Relaxed point defects in MgTiSi2Te6 (R3)

Each is one defect in a periodic cell, named by the atoms that it adds and removes. Nearby atoms may have rearranged, and its site needn't be the most stable one. Unless it was free, the lattice is the bulk crystal's, which may come from another functional.

One Mg vacancy (Mg6Si14Te42Ti7), relaxed in r2SCAN:
69
Lattice="3.505 10.118 -7.2773 -7.01 8.0944 7.2773 10.5149 2.0236 7.2773" pbc="T T T"
Si 3.51 10.128 -6.146
Te 4.702 12.329 -2
Te 1.232 14.192 -1.931
Te 4.854 8.103 -1.781
Te 8.143 9.961 -1.84
Te 1.079 6.36 -1.685
Si 7.072 12.141 -1.203
Si -0.136 12.229 -1.153
Si 3.517 6.13 -1.088
Te 1.475 10.174 -1.078
Ti 3.567 14.143 -0.363
Ti 6.954 8.134 -0.004
Mg 10.483 10.109 0.014
Mg -0.017 16.231 -0.039
Mg 0.037 4.089 0.051
Ti 0.034 8.046 0.354
Te 2.441 11.831 1.052
Si 6.995 12.116 1.088
Si -0.149 12.2 1.128
Si 3.534 6.046 1.198
Te 2.386 15.919 1.637
Te 5.544 14.089 1.682
Te -1.317 2.03 1.811
Te 2.441 3.872 1.818
Te 5.955 6.196 1.835
Te 9.176 8.098 1.817
Te 5.979 9.971 1.804
Te 12.922 9.99 1.795
Te 9.42 12.314 1.772
Te -1.085 18.339 1.789
Te -1.164 10.047 1.931
Te -1.337 14.251 1.858
Te -1.158 6.173 1.981
Te 2.168 7.99 1.997
Te 1.121 5.99 5.291
Te 4.869 4.085 5.449
Te -2.442 8.243 5.42
Te 8.002 14.264 5.403
Te 8.086 2.162 5.472
Te 8.183 5.991 5.526
Te 4.665 8.257 5.477
Te -5.694 10.149 5.477
Te 1.317 10.144 5.461
Te -2.444 12.031 5.51
Te 4.578 11.992 5.458
Te 1.068 14.299 5.461
Te 4.818 16.179 5.479
Te 8.084 18.085 5.472
Te 8.422 10.223 5.631
Si -0.017 8.103 6.059
Si 3.474 14.147 6.134
Si 7.085 8.155 6.175
Mg 3.489 6.041 7.24
Ti 7.017 4.066 7.263
Ti -3.497 10.118 7.255
Ti 3.495 10.108 7.261
Mg 6.942 12.126 7.315
Mg -0.003 12.158 7.284
Ti 6.972 16.207 7.269
Si -0.019 7.995 8.341
Si 3.487 14.178 8.416
Si 6.972 8.1 8.456
Te 2.392 8.163 9.018
Te -1.317 10.03 9.049
Te 5.879 5.923 9.062
Te 5.623 10.109 9.119
Te 2.411 11.997 9.068
Te 5.911 14.309 9.072
Si 3.494 10.14 13.402
